Relaxed structures from a DFT study of Ta(NtBu)(NEt2)3 adsorbed on bare C54-TiSi2(001)

They can include metastable forms and reference structures, such as a clean host or a free molecule. Learned potentials proposed many of the starting structures, and made any amorphous part.

A slab (16 C, 39 H, 4 N, 64 Si, 1 Ta and 32 Ti atoms), relaxed in optB88-vdW with the first 48 atoms held:
156
Lattice="12.6778 0 0 -1.7814 12.6219 0 0 0 30.312" pbc="T T F"
Si 5.014 0.257 5.052
Ti 2.265 0.789 5.052
Si 12.195 1.321 5.052
Si 9.545 1.835 5.052
Ti 6.797 2.366 5.052
Si 4.05 2.899 5.052
Si 1.398 3.412 5.052
Ti 11.329 3.945 5.052
Si 8.581 4.476 5.052
Si 5.93 4.99 5.052
Ti 3.183 5.522 5.052
Si 0.434 6.054 5.052
Si 10.462 6.568 5.052
Ti 7.714 7.1 5.052
Si 4.966 7.632 5.052
Si 2.316 8.146 5.052
Ti -0.433 8.677 5.052
Si 9.498 9.21 5.052
Si 6.847 9.723 5.052
Ti 4.099 10.256 5.052
Si 1.351 10.787 5.052
Si -1.299 11.3 5.052
Ti 8.631 11.833 5.052
Si 5.883 12.365 5.052
Ti 0 0 7.201
Si 9.93 0.532 7.201
Si 7.279 1.046 7.201
Ti 4.532 1.578 7.201
Si 1.783 2.11 7.201
Si 11.811 2.623 7.201
Ti 9.063 3.156 7.201
Si 6.315 3.688 7.201
Si 3.665 4.201 7.201
Ti 0.916 4.733 7.201
Si 10.847 5.265 7.201
Si 8.196 5.779 7.201
Ti 5.448 6.311 7.201
Si 2.701 6.843 7.201
Si 0.049 7.357 7.201
Ti 9.98 7.889 7.201
Si 7.231 8.421 7.201
Si 4.581 8.934 7.201
Ti 1.834 9.466 7.201
Si -0.914 9.999 7.201
Si 9.113 10.512 7.201
Ti 6.364 11.045 7.201
Si 3.617 11.576 7.201
Si 0.966 12.089 7.201
Si 8.211 2.044 9.27
Si 5.341 2.703 9.325
Si 0.132 3.565 9.334
Si 9.925 4.262 9.317
Si 6.371 7.36 9.315
Ti 3.617 7.892 9.316
Ti 8.175 9.462 9.32
Si 5.417 10.006 9.3
Si 9.994 11.567 9.344
Si 7.326 11.995 9.322
Ti 6.35 0.022 9.412
Si 0.971 1.002 9.432
Ti 10.835 1.624 9.45
Ti 2.742 3.153 9.375
Si 4.496 5.347 9.37
Si 1.82 5.744 9.393
Ti 11.772 6.265 9.431
Si 9.025 6.916 9.374
Si 0.9 8.433 9.381
Si 10.906 8.931 9.366
Si 2.754 10.515 9.422
Ti 0.047 11.029 9.376
Ti 7.278 4.699 9.501
Si 3.654 0.577 9.639
Si 6.738 2.277 11.197
Si 11.59 4.197 11.239
Si 11.401 0.138 11.417
Ti 8.674 0.642 11.381
Ti 5.87 8.714 11.425
Si 5.059 11.155 11.376
Si 9.288 3.068 11.474
Ti 4.952 4.094 11.483
Si 1.999 4.456 11.478
Ti 9.448 5.644 11.49
Si 6.683 6.324 11.502
Si 4.106 6.669 11.544
Ti 1.441 7.105 11.488
Si 11.358 7.756 11.465
Si 8.589 8.23 11.536
Si 3.186 9.123 11.501
Si 0.547 9.643 11.527
Ti 10.421 10.255 11.501
Si 7.669 10.714 11.512
Si -0.426 12.321 11.552
Si 3.219 2.121 11.709
Ti 0.523 2.252 11.792
Ti 2.255 11.692 11.779
Si 7.359 4.381 12.534
H 5.534 0.676 12.668
H -0.079 5.13 13.537
H 11.015 9.723 13.513
C 5.376 0.458 13.743
H 9.855 11.123 13.801
N 0.428 2.249 13.889
H 10.359 2.849 13.881
H 5.408 11.833 13.895
N 2.467 12.102 13.853
Ta 2.259 0.625 14.007
H 11.786 0.639 14.084
H 7.412 0.963 14.134
H 5.071 1.426 14.153
C 6.742 0.11 14.336
H 1.854 3.739 14.255
H 2.93 9.257 14.257
C 10.425 10.301 14.257
C 11.988 1.575 14.617
H 3.962 3.126 14.605
C 0.86 3.476 14.629
C 0.019 4.758 14.565
H 4.435 10.114 14.616
H 9.712 9.592 14.696
C 10.663 2.324 14.794
N -0.463 11.919 14.791
H 0.252 9.301 14.896
H 9.877 1.59 15.03
H 11.694 4.661 14.987
C 3.405 9.958 14.954
H 0.551 5.527 15.146
C 2.591 11.245 15.071
C -1.26 10.828 15.314
H 1.585 10.975 15.372
H 4.934 12.598 15.425
H 12.36 1.299 15.616
H 10.691 3.043 15.619
N 3.017 1.582 15.659
C 3.777 2.849 15.653
H 0.974 3.199 15.688
C -0.372 9.635 15.736
H 3.443 9.475 15.942
H 2.989 11.868 15.886
H -1.008 8.795 16.046
H 5.743 2.001 16.14
H 3.156 3.663 16.068
H 5.654 3.77 16.174
H 9.85 12.033 16.268
C 5.108 2.849 16.416
C 10.611 11.297 16.546
H 0.278 9.897 16.579
H 2.406 0.048 16.932
C 2.842 1.046 17.022
H 10.104 10.439 17.007
H -1.403 11.748 17.292
H 3.829 0.915 17.497
H 4.962 2.825 17.502
H 0.938 1.964 17.561
C 1.964 1.897 17.945
H 2.35 2.916 18.066
H 1.923 1.438 18.942

The free adsorbate (16 C, 39 H, 4 N and 1 Ta atoms), relaxed in optB88-vdW:
60
pbc="F F F"
Ta -0.057 -0.125 -0.094
C 2.568 2.767 1.075
C 1.037 2.624 1.186
C 0.618 2.721 2.665
C 0.356 3.746 0.379
N 0.643 1.344 0.658
H 3.064 1.949 1.612
H 2.905 3.722 1.499
H 2.878 2.727 0.023
H 0.904 3.692 3.091
H 1.101 1.929 3.251
H -0.468 2.606 2.762
H -0.735 3.673 0.469
H 0.619 3.657 -0.683
H 0.669 4.736 0.736
C 2.993 -0.439 -3.01
C 2.715 -0.48 -1.506
N 1.386 -0.997 -1.167
C 1.146 -2.399 -1.528
C 2.07 -3.401 -0.83
H 2.226 0.148 -3.529
H 3.014 -1.442 -3.455
H 3.969 0.024 -3.199
H 2.778 0.533 -1.095
H 3.501 -1.071 -1.005
H 1.21 -2.532 -2.622
H 0.102 -2.646 -1.268
H 3.11 -3.282 -1.151
H 1.765 -4.428 -1.066
H 2.027 -3.263 0.257
C -1.246 -3.774 1.407
C -1.694 -2.343 1.094
N -0.698 -1.309 1.401
C -0.379 -1.158 2.825
C -1.525 -0.587 3.666
H -2.012 -4.489 1.085
H -1.085 -3.923 2.48
H -0.309 -4.012 0.89
H -2.642 -2.135 1.622
H -1.941 -2.27 0.023
H -0.062 -2.126 3.25
H 0.488 -0.491 2.898
H -2.403 -1.245 3.666
H -1.205 -0.463 4.708
H -1.831 0.392 3.281
C -2.993 1.463 0.414
C -2.61 1.374 -1.06
N -1.605 0.337 -1.316
C -1.615 -0.141 -2.702
C -1.116 0.889 -3.72
H -3.738 2.253 0.57
H -2.118 1.698 1.034
H -3.412 0.512 0.766
H -2.262 2.364 -1.406
H -3.513 1.139 -1.651
H -0.989 -1.041 -2.775
H -2.642 -0.453 -2.969
H -1.111 0.464 -4.732
H -1.752 1.781 -3.734
H -0.094 1.202 -3.47

A slab (16 C, 39 H, 4 N, 64 Si, 1 Ta and 32 Ti atoms), relaxed in rev-vdW-DF2 with the first 48 atoms held:
156
Lattice="12.6175 0 0 -1.7729 12.5619 0 0 0 30.168" pbc="T T F"
Si 4.99 0.255 5.028
Ti 2.255 0.785 5.028
Si 12.138 1.314 5.028
Si 9.5 1.826 5.028
Ti 6.765 2.355 5.028
Si 4.03 2.885 5.028
Si 1.392 3.396 5.028
Ti 11.275 3.926 5.028
Si 8.541 4.455 5.028
Si 5.902 4.967 5.028
Ti 3.168 5.496 5.028
Si 0.432 6.026 5.028
Si 10.412 6.536 5.028
Ti 7.678 7.066 5.028
Si 4.942 7.595 5.028
Si 2.305 8.107 5.028
Ti -0.43 8.636 5.028
Si 9.453 9.166 5.028
Si 6.814 9.677 5.028
Ti 4.08 10.207 5.028
Si 1.344 10.736 5.028
Si -1.293 11.247 5.028
Ti 8.59 11.777 5.028
Si 5.855 12.306 5.028
Ti 0 0 7.167
Si 9.883 0.53 7.167
Si 7.244 1.041 7.167
Ti 4.51 1.571 7.167
Si 1.775 2.1 7.167
Si 11.755 2.611 7.167
Ti 9.02 3.141 7.167
Si 6.285 3.67 7.167
Si 3.647 4.181 7.167
Ti 0.912 4.71 7.167
Si 10.795 5.24 7.167
Si 8.157 5.751 7.167
Ti 5.422 6.281 7.167
Si 2.688 6.811 7.167
Si 0.049 7.322 7.167
Ti 9.932 7.852 7.167
Si 7.197 8.381 7.167
Si 4.559 8.892 7.167
Ti 1.825 9.421 7.167
Si -0.91 9.951 7.167
Si 9.069 10.462 7.167
Ti 6.334 10.992 7.167
Si 3.6 11.521 7.167
Si 0.961 12.032 7.167
Si 8.229 2.058 9.265
Si 5.301 2.705 9.264
Ti 2.702 3.158 9.33
Si 0.011 3.6 9.317
Si 9.95 4.186 9.344
Si 4.469 5.308 9.328
Si 1.82 5.746 9.315
Ti 11.725 6.276 9.348
Si 8.989 6.829 9.327
Si 6.353 7.322 9.283
Ti 3.615 7.854 9.27
Si 0.893 8.391 9.322
Si 10.848 8.911 9.32
Ti 8.127 9.413 9.311
Si 5.383 9.97 9.286
Ti 0.04 10.983 9.343
Si 9.938 11.497 9.298
Si 7.27 11.973 9.312
Ti 6.316 0.004 9.441
Si 0.922 1.035 9.377
Ti 10.811 1.576 9.35
Ti 7.215 4.707 9.414
Si 2.744 10.469 9.355
Si 3.62 0.566 9.463
Si 6.7 2.205 11.087
Si 11.365 0.131 11.353
Ti 8.714 0.704 11.445
Si 2.154 4.521 11.42
Si -0.47 4.745 11.364
Ti 1.345 7.043 11.436
Si 11.276 7.744 11.421
Ti 5.844 8.673 11.385
Si 3.219 9.101 11.415
Si 0.622 9.606 11.445
Si 7.567 10.704 11.443
Si 10.031 2.998 11.465
Ti 4.934 4.059 11.451
Ti 9.525 5.578 11.46
Si 6.596 6.241 11.462
Si 4.025 6.626 11.498
Si 8.606 8.105 11.464
Ti 10.366 10.215 11.48
Si -0.407 12.33 11.488
Si 3.222 1.934 11.551
Ti 0.478 2.306 11.626
Si 4.917 11.16 11.602
Ti 2.263 11.733 11.585
Si 7.495 4.216 12.208
H 5.822 1.187 13.213
N 4.018 11.64 13.182
H 8.092 1.478 13.437
H -1.35 9.751 13.368
H 6.557 12.229 13.623
C 6.229 0.354 13.808
Ta 2.143 0.869 13.805
N 0.452 2.275 13.829
H -0.457 5.068 13.799
H 3.307 9.746 13.776
H 4.25 3.152 13.889
C 7.754 0.55 13.966
H 11.597 0.782 13.955
H 1.754 3.919 14.028
H 10.029 10.976 13.983
H 10.965 2.421 14.106
C 3.781 10.626 14.242
H 0.854 9.564 14.321
H 5.787 9.768 14.302
C 10.743 10.18 14.255
C 11.798 1.761 14.418
C 0.885 3.506 14.566
H 10.189 9.347 14.714
N -0.251 11.976 14.7
H 5.734 0.418 14.786
C -0.137 4.624 14.754
H 3.038 11.044 14.942
H 8.063 0.718 15.01
C 4.136 2.977 14.98
C 5.023 10.161 14.997
N 3.474 1.664 15.131
C -0.772 10.727 15.193
H 6.246 2.456 15.348
H 3.463 3.783 15.334
H 11.575 4.303 15.288
H 0.336 5.424 15.347
C 0.358 9.685 15.296
H 5.866 4.181 15.373
H 1.25 3.211 15.566
H -0.039 8.707 15.615
H 5.486 10.969 15.583
C 5.49 3.187 15.661
H 4.752 9.353 15.694
C 11.786 1.61 15.938
H 1.11 10.012 16.03
H 10.878 1.064 16.239
H 0.041 1.035 16.273
H 3.272 0.056 16.443
C 3.654 1.084 16.473
H 11.777 2.574 16.464
H 10.311 11.522 16.544
C -1.392 10.917 16.593
H 4.733 1.018 16.715
H 5.419 3.163 16.758
H 10.968 9.939 17.027
H -0.676 11.418 17.261
H 1.854 1.846 17.43
C 2.942 1.853 17.589
H 3.27 2.902 17.645
H 3.148 1.386 18.564

A slab (16 C, 39 H, 4 N, 64 Si, 1 Ta and 32 Ti atoms), relaxed in vdW-DF2 with the first 48 atoms held:
156
Lattice="12.8861 0 0 -1.8106 12.8293 0 0 0 30.81" pbc="T T F"
Si 5.096 0.261 5.135
Ti 2.303 0.802 5.135
Si 12.396 1.342 5.135
Si 9.702 1.865 5.135
Ti 6.909 2.405 5.135
Si 4.116 2.946 5.135
Si 1.421 3.468 5.135
Ti 11.515 4.009 5.135
Si 8.722 4.55 5.135
Si 6.028 5.072 5.135
Ti 3.235 5.613 5.135
Si 0.442 6.154 5.135
Si 10.634 6.676 5.135
Ti 7.841 7.217 5.135
Si 5.048 7.757 5.135
Si 2.354 8.28 5.135
Ti -0.44 8.82 5.135
Si 9.654 9.361 5.135
Si 6.959 9.883 5.135
Ti 4.166 10.424 5.135
Si 1.373 10.964 5.135
Si -1.321 11.486 5.135
Ti 8.773 12.027 5.135
Si 5.979 12.568 5.135
Ti 0 0 7.319
Si 10.093 0.541 7.319
Si 7.399 1.063 7.319
Ti 4.606 1.604 7.319
Si 1.813 2.144 7.319
Si 12.005 2.666 7.319
Ti 9.212 3.207 7.319
Si 6.419 3.749 7.319
Si 3.725 4.27 7.319
Ti 0.931 4.811 7.319
Si 11.025 5.352 7.319
Si 8.331 5.873 7.319
Ti 5.538 6.415 7.319
Si 2.745 6.956 7.319
Si 0.05 7.478 7.319
Ti 10.144 8.019 7.319
Si 7.35 8.559 7.319
Si 4.656 9.081 7.319
Ti 1.864 9.622 7.319
Si -0.929 10.163 7.319
Si 9.262 10.685 7.319
Ti 6.469 11.226 7.319
Si 3.677 11.766 7.319
Si 0.982 12.288 7.319
Si 8.362 2.088 9.425
Si 5.458 2.702 9.444
Ti 2.794 3.223 9.526
Si 0.127 3.667 9.484
Si 10.073 4.348 9.457
Si 4.61 5.399 9.483
Si 1.82 5.825 9.536
Si 9.157 7.013 9.461
Si 6.486 7.467 9.484
Ti 3.677 8.013 9.507
Si 0.919 8.582 9.479
Ti 8.282 9.616 9.533
Si 5.491 10.185 9.45
Si 2.756 10.755 9.498
Ti 0.019 11.236 9.548
Si 10.124 11.759 9.504
Si 7.438 12.168 9.486
Si 0.933 1.057 9.573
Ti 11.015 1.659 9.589
Ti 7.405 4.763 9.643
Ti 11.961 6.373 9.556
Si 11.061 9.016 9.565
Ti 4.654 12.824 9.626
Si 3.72 0.641 9.72
Si 6.84 2.272 11.351
Si 11.668 4.235 11.391
Si 3.2 9.518 11.54
Si 11.598 0.132 11.595
Ti 8.84 0.691 11.555
Ti 5.062 4.078 11.6
Ti 9.562 5.809 11.611
Ti 1.522 7.281 11.598
Ti 5.864 8.837 11.565
Si 0.573 9.725 11.632
Ti 10.575 10.393 11.639
Si 9.4 3.177 11.708
Si 2.113 4.624 11.656
Si 6.674 6.388 11.716
Si 4.155 6.525 11.657
Si 11.639 7.808 11.697
Si -0.499 12.675 11.73
Si 7.535 10.979 11.801
Ti 2.215 11.98 11.778
Si 3.31 2.045 11.86
Ti 0.56 2.385 11.864
Si 4.948 11.408 11.934
Si 8.474 8.845 12.108
Si 7.468 4.486 12.753
N 4.145 11.85 13.566
H 6.026 1.135 13.686
H 8.421 0.943 13.757
H 11.246 10.232 13.824
H -0.394 5.163 13.875
Ta 2.171 0.907 14.135
N 0.429 2.333 14.117
H 3.321 9.964 14.054
H 11.881 0.784 14.193
H 11.177 2.389 14.233
C 6.365 0.282 14.272
H 4.056 3.393 14.373
H 1.697 3.992 14.453
C 7.875 0.456 14.584
C 11.999 1.777 14.625
H 0.729 9.758 14.588
C 3.819 10.782 14.576
H 5.785 9.815 14.722
C 10.913 10.52 14.834
H 10.15 11.296 14.766
H 6.569 12.351 14.823
C 0.774 3.601 14.878
C -0.265 4.74 14.87
N -0.226 12.257 15.051
H 5.807 0.317 15.208
H 11.641 4.429 15.238
H 10.473 9.626 15.284
H 3.081 11.204 15.265
H 8.006 1.147 15.424
C 4.048 3.115 15.432
C 4.995 10.19 15.38
N 3.456 1.743 15.526
H 6.2 2.665 15.541
H 0.098 5.536 15.529
C 0.366 9.917 15.605
C -0.733 11.016 15.627
H 5.773 4.352 15.794
H 0.987 3.337 15.92
H 3.384 3.836 15.929
C 5.466 3.324 16.004
H -0.029 8.97 15.986
H 4.628 9.351 15.978
H 5.438 10.915 16.065
C 11.85 1.665 16.156
H 1.212 10.215 16.229
H 10.957 1.071 16.379
H 12.71 1.165 16.599
H 11.725 2.636 16.639
H 3.333 0.093 16.811
C 3.652 1.131 16.873
H 4.719 1.121 17.128
H 5.504 3.183 17.085
C -1.16 11.253 17.106
H 10.885 11.944 17.166
H 11.427 10.308 17.568
H -0.329 11.669 17.68
H 1.8 1.802 17.812
C 2.874 1.831 18.009
H 3.171 2.875 18.128
H 3.061 1.321 18.958

A slab (16 C, 39 H, 4 N, 64 Si, 1 Ta and 32 Ti atoms), relaxed in optB88-vdW with the first 48 atoms held:
156
Lattice="12.6778 0 0 -1.7814 12.6219 0 0 0 30.312" pbc="T T F"
Si 5.014 0.257 5.052
Ti 2.265 0.789 5.052
Si 12.195 1.321 5.052
Si 9.545 1.835 5.052
Ti 6.797 2.366 5.052
Si 4.05 2.899 5.052
Si 1.398 3.412 5.052
Ti 11.329 3.945 5.052
Si 8.581 4.476 5.052
Si 5.93 4.99 5.052
Ti 3.183 5.522 5.052
Si 0.434 6.054 5.052
Si 10.462 6.568 5.052
Ti 7.714 7.1 5.052
Si 4.966 7.632 5.052
Si 2.316 8.146 5.052
Ti -0.433 8.677 5.052
Si 9.498 9.21 5.052
Si 6.847 9.723 5.052
Ti 4.099 10.256 5.052
Si 1.351 10.787 5.052
Si -1.299 11.3 5.052
Ti 8.631 11.833 5.052
Si 5.883 12.365 5.052
Ti 0 0 7.201
Si 9.93 0.532 7.201
Si 7.279 1.046 7.201
Ti 4.532 1.578 7.201
Si 1.783 2.11 7.201
Si 11.811 2.623 7.201
Ti 9.063 3.156 7.201
Si 6.315 3.688 7.201
Si 3.665 4.201 7.201
Ti 0.916 4.733 7.201
Si 10.847 5.265 7.201
Si 8.196 5.779 7.201
Ti 5.448 6.311 7.201
Si 2.701 6.843 7.201
Si 0.049 7.357 7.201
Ti 9.98 7.889 7.201
Si 7.231 8.421 7.201
Si 4.581 8.934 7.201
Ti 1.834 9.466 7.201
Si -0.914 9.999 7.201
Si 9.113 10.512 7.201
Ti 6.364 11.045 7.201
Si 3.617 11.576 7.201
Si 0.966 12.089 7.201
Si 8.237 2.04 9.284
Si 5.345 2.69 9.306
Si 0.111 3.591 9.326
Si 9.927 4.252 9.341
Si 6.371 7.363 9.313
Ti 3.629 7.884 9.316
Ti 8.161 9.463 9.319
Si 5.404 10.02 9.319
Si 9.983 11.554 9.34
Si 0.94 1.015 9.414
Ti 10.85 1.619 9.443
Ti 2.737 3.172 9.386
Si 4.503 5.331 9.362
Si 1.806 5.774 9.375
Ti 11.762 6.273 9.424
Si 9.02 6.918 9.373
Si 0.899 8.434 9.361
Si 10.897 8.933 9.37
Si 2.755 10.534 9.391
Ti 0.039 11.037 9.375
Si 7.32 11.988 9.35
Si 3.655 0.574 9.52
Ti 7.27 4.709 9.482
Ti 4.585 12.619 9.481
Si 6.727 2.227 11.167
Si 11.642 4.286 11.275
Si 11.393 0.111 11.405
Ti 8.69 0.644 11.431
Ti 5.827 8.704 11.415
Si 3.214 9.182 11.427
Si 9.426 3.05 11.524
Ti 4.947 4.049 11.465
Si 2.011 4.541 11.451
Ti 9.424 5.65 11.491
Si 6.64 6.306 11.5
Si 4.073 6.581 11.515
Ti 1.433 7.138 11.482
Si 11.36 7.753 11.46
Si 0.606 9.655 11.482
Ti 10.426 10.253 11.509
Si 7.617 10.657 11.542
Si -0.421 12.379 11.538
Si 3.286 1.925 11.613
Si 8.579 8.264 11.555
Ti 2.259 11.784 11.631
Ti 0.555 2.291 11.668
Si 4.933 11.203 11.667
Si 7.364 4.334 12.44
N 4.019 11.665 13.244
H 5.881 1.152 13.351
H 8.204 1.218 13.447
H 11.259 9.822 13.458
H -0.236 5.131 13.646
H 3.227 9.785 13.784
C 6.252 0.292 13.921
Ta 2.158 0.847 13.863
H 11.692 0.765 13.95
N 0.476 2.271 13.854
H 11.03 2.395 13.994
H 4.231 3.166 14.005
H 6.537 12.113 14.019
C 7.776 0.437 14.125
H 1.805 3.875 14.141
H 10.044 11.038 14.103
C 3.721 10.632 14.277
C 11.848 1.762 14.38
H 0.795 9.576 14.403
H 5.689 9.693 14.381
C 10.76 10.244 14.358
C 0.878 3.509 14.599
C -0.118 4.669 14.633
H 10.217 9.411 14.822
N -0.259 12.02 14.759
H 5.742 0.332 14.888
H 11.565 4.376 14.989
H 2.979 11.063 14.966
H 8.015 0.841 15.12
C 4.124 2.963 15.087
C 4.921 10.098 15.058
N 3.469 1.641 15.213
H 0.271 5.435 15.319
C -0.795 10.785 15.275
H 6.236 2.441 15.415
C 0.319 9.724 15.381
H 3.454 3.752 15.471
H 5.853 4.159 15.502
H 1.124 3.232 15.636
H -0.089 8.762 15.723
H 4.591 9.284 15.718
H 5.392 10.866 15.684
C 5.485 3.158 15.76
C 11.739 1.667 15.902
H 1.087 10.049 16.095
H 10.829 1.107 16.161
H -0.079 1.131 16.317
H 11.669 2.648 16.385
H 3.26 0.022 16.509
C 3.631 1.049 16.555
H 10.393 11.649 16.628
C -1.394 11.014 16.679
H 4.702 0.991 16.815
H 5.425 3.097 16.853
H 10.996 10.056 17.13
H -0.658 11.5 17.331
H 1.808 1.795 17.473
C 2.888 1.803 17.662
H 3.212 2.849 17.739
H 3.069 1.326 18.634

A slab (64 Si and 32 Ti atoms), relaxed in r2SCAN+rVV10 with the first 48 atoms held:
96
Lattice="12.5473 0 0 -1.763 12.492 0 0 0 23" pbc="T T F"
Si 4.962 0.254 5
Ti 2.242 0.781 5
Si 12.07 1.307 5
Si 9.447 1.816 5
Ti 6.727 2.342 5
Si 4.008 2.869 5
Si 1.384 3.377 5
Ti 11.212 3.904 5
Si 8.493 4.43 5
Si 5.869 4.939 5
Ti 3.15 5.465 5
Si 0.43 5.992 5
Si 10.354 6.5 5
Ti 7.635 7.027 5
Si 4.915 7.553 5
Si 2.292 8.062 5
Ti -0.428 8.588 5
Si 9.4 9.115 5
Si 6.776 9.623 5
Ti 4.057 10.15 5
Si 1.337 10.676 5
Si -1.286 11.184 5
Ti 8.542 11.711 5
Si 5.822 12.238 5
Ti 0 0 7.127
Si 9.828 0.527 7.127
Si 7.204 1.035 7.127
Ti 4.485 1.562 7.127
Si 1.765 2.088 7.127
Si 11.689 2.596 7.127
Ti 8.97 3.123 7.127
Si 6.25 3.65 7.127
Si 3.627 4.158 7.127
Ti 0.907 4.684 7.127
Si 10.735 5.211 7.127
Si 8.112 5.719 7.127
Ti 5.392 6.246 7.127
Si 2.673 6.773 7.127
Si 0.049 7.281 7.127
Ti 9.877 7.808 7.127
Si 7.157 8.334 7.127
Si 4.534 8.842 7.127
Ti 1.815 9.369 7.127
Si -0.905 9.896 7.127
Si 9.019 10.404 7.127
Ti 6.299 10.931 7.127
Si 3.58 11.457 7.127
Si 0.956 11.965 7.127
Si 8.113 2.005 9.203
Si 5.297 2.645 9.245
Si 0.092 3.607 9.239
Si 9.861 4.218 9.233
Si 6.306 7.298 9.234
Ti 3.578 7.821 9.238
Ti 8.088 9.365 9.231
Si 5.359 9.904 9.245
Ti 0.054 10.919 9.247
Ti 6.294 0.016 9.331
Si 3.594 0.495 9.292
Si 0.961 0.962 9.269
Si 4.447 5.288 9.294
Si 1.805 5.752 9.291
Si 8.914 6.843 9.292
Si 0.861 8.356 9.29
Si 10.803 8.852 9.266
Si 2.754 10.384 9.294
Si 9.866 11.464 9.271
Si 7.262 11.879 9.25
Ti 10.752 1.607 9.385
Ti 2.704 3.127 9.355
Ti 7.209 4.622 9.436
Ti 11.635 6.216 9.362
Si 6.611 2.161 11.163
Si 11.468 4.124 11.229
Ti 8.583 0.598 11.342
Si 9.132 3.031 11.324
Si 4.955 11.048 11.339
Si 11.388 0.181 11.371
Si 3.536 1.681 11.381
Ti 0.656 2.273 11.375
Ti 4.847 3.997 11.42
Si 1.943 4.589 11.384
Ti 9.327 5.579 11.41
Si 6.576 6.231 11.387
Si 3.996 6.566 11.42
Ti 1.372 7.111 11.424
Si 11.175 7.707 11.362
Ti 5.792 8.606 11.372
Si 3.134 9.051 11.407
Si 0.446 9.662 11.422
Ti 10.318 10.164 11.407
Si 7.616 10.563 11.422
Ti 2.199 11.61 11.434
Si -0.416 12.199 11.406
Si 8.485 8.187 11.458
Si 7.245 4.274 12.363

A slab (64 Si and 32 Ti atoms), relaxed in rev-vdW-DF2 with the first 48 atoms held:
96
Lattice="12.6175 0 0 -1.7729 12.5619 0 0 0 30.168" pbc="T T F"
Si 4.99 0.255 5.028
Ti 2.255 0.785 5.028
Si 12.138 1.314 5.028
Si 9.5 1.826 5.028
Ti 6.765 2.355 5.028
Si 4.03 2.885 5.028
Si 1.392 3.396 5.028
Ti 11.275 3.926 5.028
Si 8.541 4.455 5.028
Si 5.902 4.967 5.028
Ti 3.168 5.496 5.028
Si 0.432 6.026 5.028
Si 10.412 6.536 5.028
Ti 7.678 7.066 5.028
Si 4.942 7.595 5.028
Si 2.305 8.107 5.028
Ti -0.43 8.636 5.028
Si 9.453 9.166 5.028
Si 6.814 9.677 5.028
Ti 4.08 10.207 5.028
Si 1.344 10.736 5.028
Si -1.293 11.247 5.028
Ti 8.59 11.777 5.028
Si 5.855 12.306 5.028
Ti 0 0 7.167
Si 9.883 0.53 7.167
Si 7.244 1.041 7.167
Ti 4.51 1.571 7.167
Si 1.775 2.1 7.167
Si 11.755 2.611 7.167
Ti 9.02 3.141 7.167
Si 6.285 3.67 7.167
Si 3.647 4.181 7.167
Ti 0.912 4.71 7.167
Si 10.795 5.24 7.167
Si 8.157 5.751 7.167
Ti 5.422 6.281 7.167
Si 2.688 6.811 7.167
Si 0.049 7.322 7.167
Ti 9.932 7.852 7.167
Si 7.197 8.381 7.167
Si 4.559 8.892 7.167
Ti 1.825 9.421 7.167
Si -0.91 9.951 7.167
Si 9.069 10.462 7.167
Ti 6.334 10.992 7.167
Si 3.6 11.521 7.167
Si 0.961 12.032 7.167
Si 0.956 1.004 9.312
Ti 10.827 1.569 9.3
Si 8.194 2.06 9.295
Si 5.319 2.687 9.283
Si -0.006 3.657 9.296
Si 4.466 5.317 9.341
Si 1.815 5.775 9.312
Si 9.003 6.793 9.332
Si 6.354 7.306 9.301
Ti 3.606 7.861 9.284
Si 0.87 8.415 9.331
Si 10.832 8.934 9.311
Si 5.396 9.972 9.306
Si 2.75 10.434 9.338
Ti 0.035 10.994 9.315
Si 9.917 11.573 9.323
Si 7.261 12.017 9.299
Ti 6.297 0.012 9.373
Si 3.608 0.511 9.352
Ti 2.71 3.142 9.4
Si 9.949 4.126 9.393
Ti 7.219 4.695 9.424
Ti 11.714 6.297 9.388
Ti 8.137 9.412 9.356
Si 6.626 2.119 11.195
Ti 8.727 0.737 11.448
Ti 0.607 2.36 11.403
Si 2.148 4.634 11.447
Si -0.393 4.752 11.435
Ti 1.283 7.089 11.442
Ti 5.864 8.661 11.412
Ti 10.304 10.291 11.427
Si 7.553 10.792 11.425
Si 5.009 11.149 11.433
Si -0.433 12.348 11.449
Si 11.443 0.413 11.501
Si 3.528 1.685 11.474
Ti 4.889 4.022 11.473
Ti 9.588 5.509 11.463
Si 6.547 6.198 11.491
Si 3.982 6.651 11.521
Si 11.211 7.851 11.465
Si 8.63 7.978 11.473
Si 3.161 9.06 11.488
Si 0.468 9.693 11.494
Ti 2.23 11.667 11.479
Si 10.462 2.774 11.587
Si 7.509 4.155 12.145
